Relaxed surfaces of LaInO3 (Pnma)

Miller indices refer to the conventional cell with roughly a = 5.9 Å, b = 8.2 Å, c = 5.7 Å. A slab's termination, or an adsorbate's site, needn't be the most stable one. Unless it was free, the lattice is the bulk crystal's, which may come from another functional.

A (121) slab (16 In, 16 La and 48 O atoms), relaxed in PBEsol:
80
Lattice="8.2345 0 0 -0.3416 11.6276 0 0 0 26.8638" pbc="T T F"
O 4.031 1.973 8.103
O 7.812 9.71 8.093
O 8.073 3.731 8.19
O 4.166 7.844 8.235
O 2.144 5.444 8.415
La 2.118 3.077 8.837
La 6.057 3.009 8.988
In 4.29 0.188 9.141
In 0.14 5.609 9.071
In -0.163 11.454 9.099
In 4.037 5.985 9.175
La 6.246 8.54 9.175
La 2.194 8.697 9.177
O 1.999 11.011 9.196
O 6.428 0.662 9.253
O 6.192 5.773 9.455
O 0.243 7.553 9.944
O 3.907 4.049 10.131
O 0.86 1.592 10.235
O 4.548 9.971 10.156
O 3.304 7.114 10.827
O 0.506 4.711 10.969
O 7.771 10.497 10.998
O 4.046 1.028 11.096
O 6.373 2.894 11.324
O 6.166 7.974 11.739
La 6.268 0.174 11.776
La 2.012 0.081 11.852
In 4.15 8.736 11.939
In 0.2 2.856 11.965
In 4.318 2.948 11.996
La 6.608 5.646 11.971
In -0.035 8.651 11.954
O 2.034 9.35 11.988
La 2.296 5.593 12.271
O 2.251 2.995 12.631
O 4.588 4.885 12.943
O 8.083 1.052 13.05
O 0.459 6.877 13.053
O 4.79 10.338 13.237
O 7.732 4.169 13.626
O 4.781 1.828 13.814
O 3.829 7.631 13.811
O 7.935 9.622 13.921
O 2.037 11.512 14.233
La 1.993 8.914 14.593
In 4.429 0.023 14.899
O 2.254 5.158 14.875
In 0.138 5.771 14.925
In 4.323 5.856 14.91
La 5.915 8.862 14.892
In -0.029 11.559 14.868
La 2.617 2.799 15.012
La 6.596 2.705 15.087
O 6.357 6.533 15.125
O 6.15 11.613 15.54
O 0.583 1.851 15.768
O 4.751 4.01 15.865
O 3.782 9.796 15.895
O 0.984 7.394 16.037
O 3.77 1.288 16.629
O 7.974 4.536 16.708
O 0.382 10.458 16.733
O 4.046 6.954 16.92
O 6.331 8.734 17.409
O 6.437 2.217 17.611
In 0.34 2.692 17.723
O 2.289 3.496 17.668
La 2.094 5.81 17.687
La 6.277 5.968 17.689
In 0.251 8.523 17.689
In 4.451 3.053 17.764
In 4.148 8.899 17.793
La 6.466 11.499 17.875
La 2.17 11.431 18.027
O 2.144 9.064 18.449
O 0.122 6.663 18.628
O 4.449 10.776 18.674
O 0.599 0.907 18.761
O 4.711 4.797 18.771

A (100) slab (8 In, 8 La and 24 O atoms), relaxed in PBEsol:
40
Lattice="5.7006 0 0 0 8.2165 0 0 0 26.9034" pbc="T T F"
O 1.936 4.252 8.147
O 1.936 8.072 8.147
O 5.016 6.162 8.64
La 2.702 2.054 8.779
In 0.076 4.235 9.077
In 0.076 8.09 9.077
O 0.405 2.054 9.156
La 2.777 6.162 9.185
O 4.001 0.503 10.117
O 4.001 3.606 10.117
O 1.037 4.589 10.931
O 1.037 7.736 10.931
La 5.556 2.054 11.586
O 3.539 6.162 11.614
In 2.864 4.148 11.932
In 2.864 8.177 11.932
O 2.223 2.054 12.062
La 0.083 6.162 12.407
O 4.585 0.495 13.128
O 4.585 3.613 13.128
O 1.735 4.603 13.775
O 1.735 7.722 13.775
La 2.933 2.054 14.496
O 5.074 6.162 14.841
In 0.013 0.04 14.971
In 0.013 4.069 14.971
O 0.689 2.054 15.29
La 2.705 6.162 15.317
O 3.887 0.481 15.973
O 3.887 3.627 15.973
O 1.151 4.611 16.787
O 1.151 7.714 16.787
La 5.627 2.054 17.718
O 3.256 6.162 17.748
In 2.926 0.127 17.827
In 2.926 3.982 17.827
La 5.553 6.162 18.125
O 2.165 2.054 18.264
O 4.787 0.144 18.756
O 4.787 3.964 18.756

A (001) slab (8 In, 8 La and 24 O atoms), relaxed in PBEsol:
40
Lattice="5.9423 0 0 0 8.2165 0 0 0 28.5527" pbc="T T F"
O 4.943 0.078 9.178
O 4.943 4.03 9.178
O 2.449 6.162 9.289
La 0.108 6.162 9.647
La 0.03 2.054 9.911
In 3.035 4.189 10.019
In 3.035 8.136 10.019
O 2.454 2.054 10.14
O 1.101 4.556 11.117
O 1.101 7.769 11.117
O 3.819 4.451 11.945
O 3.819 7.873 11.945
O 5.449 2.054 12.11
In 5.743 4.113 12.818
La 2.437 6.162 12.781
In 5.743 8.211 12.818
La 3.08 2.054 12.946
O 0.087 6.162 13.484
O 1.536 0.575 13.997
O 1.536 3.533 13.997
O 4.507 0.575 14.556
O 4.507 3.533 14.556
O 3.059 6.162 15.069
La 0.109 2.054 15.607
In 2.772 4.113 15.734
In 2.772 8.211 15.734
La 5.408 6.162 15.771
O 2.478 2.054 16.443
O 0.848 4.451 16.608
O 0.848 7.873 16.608
O 4.072 4.556 17.436
O 4.072 7.769 17.436
O 5.425 2.054 18.413
In 0.064 4.189 18.534
In 0.064 8.136 18.534
La 3.001 2.054 18.642
La 3.079 6.162 18.905
O 5.42 6.162 19.264
O 1.972 0.078 19.374
O 1.972 4.03 19.374

A (302) slab (28 In, 28 La and 84 O atoms), relaxed in PBEsol:
140
Lattice="8.2165 0 0 0 20.8259 0 0 0 27.08" pbc="T T F"
O 1.225 6.189 7.73
O 7.586 2.702 8
In 0.017 4.631 7.989
O 0.683 12.728 8.344
La 2.003 14.78 8.331
O 3.758 12.404 8.386
O 6.337 5.294 8.534
O 5.967 0.344 8.615
La 5.966 11.071 8.556
In 8.14 0.824 8.742
O 2.001 17.094 8.701
In 3.931 0.493 8.833
O 2.046 1.281 8.774
O 4.63 9.336 8.916
O 7.562 9.504 8.958
La 2.055 11.024 9.046
La 6.253 7.433 9.26
O 4.214 15.338 9.279
O 8.064 15.398 9.424
In 3.98 17.401 9.512
In 0.045 17.498 9.47
O 0.182 19.66 9.602
La 2.236 6.526 9.672
O 3.757 19.482 9.765
La 5.987 3.27 9.869
O 6.13 17.732 9.943
O 3.651 4.508 10.041
O 0.675 4.6 10.062
O 6.188 12.692 10.163
In 4.143 13.403 10.248
O 2.046 8.902 10.316
In 8.199 13.39 10.254
O 2.078 13.999 10.521
O 4.393 1.588 10.615
O 7.638 1.528 10.687
La 2.105 2.849 10.669
La 6.158 20.024 10.805
O 4.635 7.205 10.996
In 0.04 9.34 11.033
In 4.061 9.287 11.045
O 7.687 7.255 11.084
O 0.576 11.435 11.07
O 3.62 11.404 11.091
La 1.944 19.528 11.353
La 6.175 15.85 11.517
O 6.156 9.739 11.615
O 3.544 17.305 11.602
O 0.508 17.418 11.581
O 6.201 4.601 11.807
In 0.022 5.335 11.952
In 4.132 5.3 11.97
O 2.079 6.052 12.116
O 2.022 0.887 12.17
O 4.635 14.171 12.195
O 7.718 14.206 12.195
La 2.009 15.619 12.261
La 6.148 11.931 12.493
In 8.177 1.309 12.748
O 4.645 20.027 12.731
O 7.679 20.024 12.702
In 4.092 1.281 12.758
O 0.479 3.407 12.861
O 3.62 3.381 12.861
La 2.085 11.443 12.925
La 6.159 7.787 13.165
O 3.631 9.181 13.173
O 0.543 9.256 13.167
O 6.135 1.674 13.382
O 6.144 17.316 13.355
In 4.079 18.077 13.517
In 8.187 18.083 13.563
O 2.027 13.66 13.698
O 2.036 18.844 13.725
O 4.651 6.078 13.913
O 7.74 6.153 13.907
La 2.051 7.548 13.915
La 6.193 3.891 14.155
O 4.587 11.927 14.219
O 7.728 11.953 14.219
In 4.069 14.026 14.332
In 8.2 14.053 14.322
O 0.537 16.133 14.349
O 3.571 16.136 14.378
La 2.04 3.403 14.587
La 6.117 20.541 14.819
O 3.61 1.128 14.886
O 0.527 1.163 14.885
O 6.13 14.447 14.91
O 6.187 9.282 14.964
In 0.024 10.034 15.11
In 4.131 9.999 15.128
O 2.093 10.733 15.273
O 2.048 5.595 15.465
O 4.617 18.742 15.499
O 7.652 18.855 15.478
La 2.067 20.31 15.563
La 6.052 16.632 15.727
O 4.684 3.899 16.01
O 7.728 3.93 15.989
In 4.148 5.994 16.047
In 8.169 6.047 16.035
O 3.579 8.079 15.996
O 0.526 8.129 16.084
La 2.05 16.136 16.275
La 6.213 12.485 16.411
O 3.53 13.806 16.393
O 0.285 13.747 16.466
O 6.186 1.335 16.559
In 0.035 1.931 16.832
In 4.091 1.944 16.826
O 6.154 6.432 16.764
O 2.08 2.642 16.917
O 4.783 10.734 17.018
O 7.76 10.826 17.039
O 2.022 18.428 17.137
La 1.879 12.064 17.211
O 7.865 16.678 17.315
La 6.345 8.808 17.408
O 4.29 16.5 17.478
In 4.153 18.662 17.61
In 8.088 18.759 17.568
O 3.956 20.762 17.656
La 2.144 7.901 17.82
O 0.106 20.822 17.802
La 6.164 4.31 18.034
O 3.454 5.83 18.122
O 0.522 5.998 18.164
In 8.039 14.841 18.247
O 6.154 14.053 18.306
In 4.032 14.51 18.338
O 6.109 19.066 18.379
La 1.858 4.263 18.524
O 2.229 10.04 18.546
O 1.859 14.99 18.465
La 6.111 0.554 18.749
O 4.792 2.606 18.736
O 7.866 2.93 18.694
In 4.125 10.704 19.091
O 3.478 12.632 19.08
O 5.333 9.145 19.35

A (120) slab (16 In, 16 La and 48 O atoms), relaxed in PBEsol:
80
Lattice="5.7006 0 0 0 14.4482 0 0 0 28.6688" pbc="T T F"
O 4.798 0.99 7.853
O 1.158 8.433 8.107
La 0.001 13.421 8.315
O 4.319 11.421 8.39
In 5.668 2.64 8.576
O 3.442 6.48 8.661
La 5.636 6.504 8.724
In 5.613 9.913 8.664
O 2.189 13.662 8.675
O 0.998 4.355 8.845
O 3.995 3.254 9.675
La 3.028 1.052 9.938
O 1.28 10.909 9.878
In 2.795 4.984 9.975
In 2.962 12.189 10.027
O 4.915 8.486 10.069
La 2.617 8.636 10.088
O 0.769 1.633 10.278
O 4.654 13.559 10.354
O 1.536 6.689 10.709
O 4.502 5.692 11.28
O 3.633 10.794 11.531
O 1.802 13.386 11.566
La 5.568 3.596 11.704
In 0.073 0.22 11.841
O 2.161 4.072 11.898
In 5.629 7.452 11.876
La 0.186 11.323 12.036
O 3.98 1.428 12.07
O 1.151 9.18 12.395
O 3.978 8.094 13.018
O 1.064 1.484 13.226
La 2.914 5.969 13.286
O 5.095 13.234 13.334
In 2.82 2.652 13.442
In 2.921 9.89 13.411
O 0.65 6.486 13.686
La 2.826 13.753 13.661
O 4.532 3.911 13.789
O 1.812 11.628 14.116
O 4.663 10.583 14.553
O 1.682 3.852 14.88
O 3.5 1.276 14.982
La 5.676 8.457 15.008
In 5.671 5.11 15.227
O 2.245 8.977 15.334
In 0.071 12.321 15.258
La 0.064 1.794 15.383
O 3.914 6.278 15.442
O 1.127 14.117 15.651
O 4.001 13.031 16.274
O 1.13 6.334 16.599
La 3.037 10.888 16.633
In 2.778 0.31 16.793
O 5.011 3.69 16.77
In 2.924 7.542 16.828
La 2.718 4.167 16.965
O 4.653 8.824 17.102
O 0.783 11.417 17.138
O 1.651 2.07 17.389
O 4.386 1.073 17.959
O 1.803 8.652 18.315
O 3.619 6.13 18.391
In 0.112 10.022 18.642
La 5.467 13.574 18.581
O 2.064 13.725 18.6
In 5.646 2.778 18.694
La 0.178 6.711 18.731
O 4.13 11.302 18.791
O 1.145 4.509 18.994
O 3.848 3.408 19.824
La 2.785 1.258 19.945
O 0.592 1.282 20.007
O 5.039 8.548 19.994
In 2.762 12.297 20.005
In 2.817 5.122 20.093
O 1.469 10.789 20.279
La 2.851 8.79 20.354
O 4.008 13.777 20.562
O 1.948 6.772 20.816

A (140) slab (24 In, 24 La and 72 O atoms), relaxed in PBEsol with the first 40 atoms held:
120
Lattice="5.7006 0 0 0 25.1491 0 0 0 26.5382" pbc="T T F"
O 5.031 1.991 11.72
O 3.962 9.826 11.714
La 2.95 14.516 11.703
O 4.589 19.258 11.71
In 0 8.548 11.813
In 0 21.122 11.813
La 2.751 2.58 11.923
O 1.738 7.27 11.913
O 0.669 15.105 11.906
O 1.112 22.987 11.916
O 3.52 4.799 12.691
O 4.589 12.634 12.684
La 5.601 17.324 12.673
O 3.962 22.066 12.68
In 2.85 11.356 12.784
In 2.85 23.931 12.784
O 1.738 0.646 12.887
La 0.1 5.388 12.894
O 1.112 10.078 12.883
O 2.181 17.913 12.877
La 2.95 20.132 13.644
O 5.031 7.607 13.661
O 3.962 15.442 13.655
O 4.589 24.874 13.651
In 0 1.59 13.754
In 0 14.164 13.754
O 0.669 20.721 13.848
O 1.112 3.454 13.858
La 2.751 8.196 13.865
O 1.738 12.886 13.854
O 3.962 2.533 14.622
O 3.52 10.415 14.632
O 4.589 18.25 14.626
La 5.601 22.941 14.615
In 2.85 4.398 14.725
In 2.85 16.972 14.725
O 1.738 6.262 14.829
La 0.1 11.004 14.835
O 1.112 15.695 14.825
O 2.181 23.529 14.818
O 4.901 8.211 7.817
O 3.755 23.45 7.934
In 0.044 10.026 8.036
O 5.213 16.605 8.042
O 1.14 21.048 8.021
O 0.523 4.048 8.054
O 1.097 11.724 8.08
La 2.663 3.4 8.202
In 5.57 22.616 8.156
La 3.059 16.564 8.333
O 4.189 1.657 8.577
La 0.052 6.303 8.813
O 3.41 18.801 8.847
In 2.981 0.008 8.919
O 4.007 10.889 8.9
In 2.765 12.625 8.946
O 2.268 6.614 8.976
O 1.978 14.615 9.114
La 5.686 19.146 9.064
O 1.173 24.018 9.06
La 3.055 8.852 9.728
In 0.093 15.431 9.75
O 1.685 1.721 9.761
In 5.585 2.931 9.801
O 4.515 13.675 9.811
O 4.873 21.461 9.849
La 2.631 21.962 9.768
O 3.881 4.205 9.874
O 0.793 9.432 9.981
O 1.133 17.373 10.108
O 4.611 7.016 10.741
La 5.585 11.768 10.747
O 3.976 16.469 10.683
O 3.577 24.379 10.787
O 1.132 4.391 10.931
In 2.833 5.778 10.883
In 2.838 18.35 10.883
O 2.154 12.297 10.972
O 1.7 20.184 10.971
La 0.139 24.901 11.006
La 2.989 0.619 15.532
O 4.55 5.336 15.568
O 5.004 13.223 15.566
O 3.982 21.129 15.607
In 5.689 7.17 15.655
In 5.683 19.742 15.655
O 0.727 1.141 15.751
La 2.735 13.753 15.791
O 1.761 18.504 15.797
O 1.126 9.051 15.855
O 3.984 8.147 16.431
O 3.643 16.088 16.557
O 2.022 4.059 16.689
O 1.665 11.845 16.727
O 1.031 21.315 16.664
In 2.735 22.589 16.737
La 5.481 3.558 16.77
In 2.943 10.089 16.788
La 0.205 16.669 16.81
O 4.536 23.799 16.777
O 4.829 10.906 17.425
O 4.023 1.502 17.478
La 2.836 6.374 17.474
In 0.13 0.363 17.619
In 5.616 12.895 17.592
O 1.156 14.631 17.639
O 5.119 18.907 17.562
O 0.56 6.719 17.691
La 2.902 19.217 17.725
O 1.339 23.863 17.961
La 0.209 8.957 18.205
La 5.514 22.12 18.336
In 2.72 2.905 18.383
O 3.99 4.472 18.518
O 2.362 8.915 18.496
O 3.947 13.796 18.459
In 2.895 15.494 18.502
O 3.374 21.472 18.484
O 0.904 2.07 18.604
O 2.051 17.309 18.721

A (131) slab (20 In, 20 La and 60 O atoms), relaxed in PBEsol with the first 40 atoms held:
100
Lattice="8.2345 0 0 3.6048 14.8262 0 0 0 28.1707" pbc="T T F"
O 8.492 6.258 11.844
O 5.998 10.905 11.833
O 6.339 1.213 12.121
O 8.761 3.134 12.071
La 5.607 13.24 12.132
La 9.862 13.359 12.052
O 3.448 5.454 12.38
O 4.473 8.268 12.359
In 4.288 1.129 12.791
In 8.405 1.129 12.791
O 7.708 8.817 13.223
O 8.733 11.631 13.203
O 2.237 1.046 13.461
La 2.319 3.725 13.53
La 6.574 3.845 13.451
O 3.42 13.951 13.511
O 6.183 6.18 13.75
O 3.689 10.826 13.738
In 4.117 6.83 13.931
In 8.235 6.83 13.931
O 4.546 2.834 14.124
O 2.051 7.481 14.112
La 5.916 9.935 14.332
La 9.895 9.815 14.411
O 5.998 12.615 14.401
O 8.419 14.536 14.351
O 8.761 4.844 14.639
O 7.736 2.03 14.659
In 3.946 12.531 15.071
In 8.064 12.531 15.071
O 3.762 5.392 15.503
O 4.786 8.206 15.483
La 2.627 0.421 15.731
O 10.13 12.448 15.741
La 6.607 0.301 15.81
O 7.708 10.526 15.791
O 2.237 2.756 16.029
O 7.977 7.402 16.018
In 4.288 3.406 16.211
In 8.405 3.406 16.211
O 3.608 12.02 8.042
O 3.967 0.973 8.791
La 10.413 10.766 9.089
O 8.06 2.756 9.221
La 5.945 10.745 9.193
In 3.797 13.607 9.356
In 7.848 13.85 9.431
O 5.882 13.055 9.453
O 10.015 14.28 9.603
O 4.082 9.613 9.676
La 2.061 2.001 9.753
O 2.12 4.484 9.837
O 8.379 11.757 9.826
La 6.082 1.808 9.886
O 4.349 6.603 9.989
O 7.26 9.014 10.026
In 8.354 4.453 10.513
In 4.138 4.636 10.566
O 0.821 0.249 10.808
O 6.255 4.481 10.929
O 3.362 12.161 10.92
O 3.924 2.603 11.129
La 2.423 7.232 11.176
La 6.247 7.24 11.213
O 10.081 9.581 11.328
O 7.652 14.242 11.514
In 8.064 10.234 11.626
In 3.897 10.223 11.745
O 6.356 4.094 16.235
O 4.206 14.24 16.286
O 4.5 11.067 16.51
La 1.919 6.537 16.693
O 4.763 1.406 16.766
La 6.007 6.363 16.783
O 10.302 9.342 16.773
O 7.422 13.455 17.003
In 4.14 9.1 17.253
In 8.178 9.11 17.611
O 9.119 4.721 17.681
O 8.01 1.845 17.765
O 3.907 7.131 17.95
O 6.072 9.291 18.036
La 10.369 11.866 17.995
La 6.219 11.687 18.083
O 4.054 3.989 18.242
O 10.068 14.199 18.173
In 3.992 14.632 18.387
In 4.452 0.179 18.499
O 2.319 0.624 18.508
O 8.877 7.416 18.648
O 8.424 10.943 18.662
La 2.026 2.977 19.049
La 6.301 3.013 18.997
O 4.228 12.639 18.964
O 6.206 5.599 19.166
In 4.129 5.738 19.469
In 8.495 5.648 19.592
O 4.84 1.608 19.875
O 8.251 3.666 20.134
O 2.353 5.194 20.229

A (021) slab (16 In, 16 La and 48 O atoms), relaxed in PBEsol:
80
Lattice="5.9423 0 0 0 14.0534 0 0 0 29.8554" pbc="T T F"
O 5.881 3.051 7.963
O 1.332 13.418 8.61
O 4.41 13.095 8.746
La 5.765 0.998 8.938
In 0.03 11.824 9.143
La 0.465 8.399 9.187
O 1.637 10.435 9.217
In 0.06 4.469 9.308
O 2.609 7.667 9.458
O 4.931 10.053 9.84
O 5.644 6.377 10.127
La 2.778 13.059 10.328
O 1.739 4.174 10.509
In 3.019 9.497 10.551
O 4.598 3.834 10.757
O 1.313 1.225 10.862
La 3.244 5.999 10.91
O 4.279 0.839 11.017
In 2.99 2.51 11.021
O 0.348 12.445 11.204
O 1.108 8.781 11.66
O 3.25 11.175 11.909
O 4.073 8.236 12.071
In 0.032 0.194 12.297
In 5.907 7.161 12.437
La 5.599 10.604 12.353
La 0.286 3.765 12.587
O 1.77 6.02 12.777
O 2.652 3.072 13.038
O 4.746 5.518 13.129
O 1.735 13.655 13.544
O 5.643 1.84 13.744
O 4.701 13.151 13.729
In 2.938 11.915 13.923
La 2.613 8.447 13.963
In 2.95 4.87 14.2
O 1.204 10.656 14.216
La 3.3 1.207 14.324
O 0.254 7.866 14.453
O 4.09 10.206 14.632
O 1.119 4.295 15.224
O 3.225 6.635 15.402
La 0.329 13.294 15.531
O 4.175 3.845 15.639
In 5.921 9.631 15.656
In 5.91 2.586 15.932
La 5.584 6.054 15.892
O 1.73 1.35 16.126
O 2.672 12.66 16.111
O 4.707 0.846 16.312
O 1.775 8.983 16.726
O 5.623 11.429 16.817
O 4.741 8.481 17.079
La 3.257 10.736 17.268
In 2.936 7.34 17.418
La 2.628 3.897 17.503
In 3.003 0.254 17.559
O 1.102 6.265 17.784
O 0.279 3.326 17.946
O 4.079 5.72 18.196
O 3.319 2.056 18.651
In 0.019 11.991 18.834
O 1.308 13.662 18.838
La 0.273 8.502 18.946
O 4.284 13.276 18.993
O 1.627 10.667 19.098
In 0.048 5.004 19.305
O 4.71 10.327 19.347
La 5.749 1.442 19.528
O 2.673 8.124 19.729
O 1.959 4.448 20.016
O 5.58 6.834 20.397
In 3.031 10.032 20.548
O 4.608 4.066 20.638
In 3.001 2.677 20.712
La 3.437 6.102 20.668
La 2.794 13.503 20.917
O 1.439 1.406 21.11
O 4.303 1.082 21.246
O 2.91 11.45 21.893
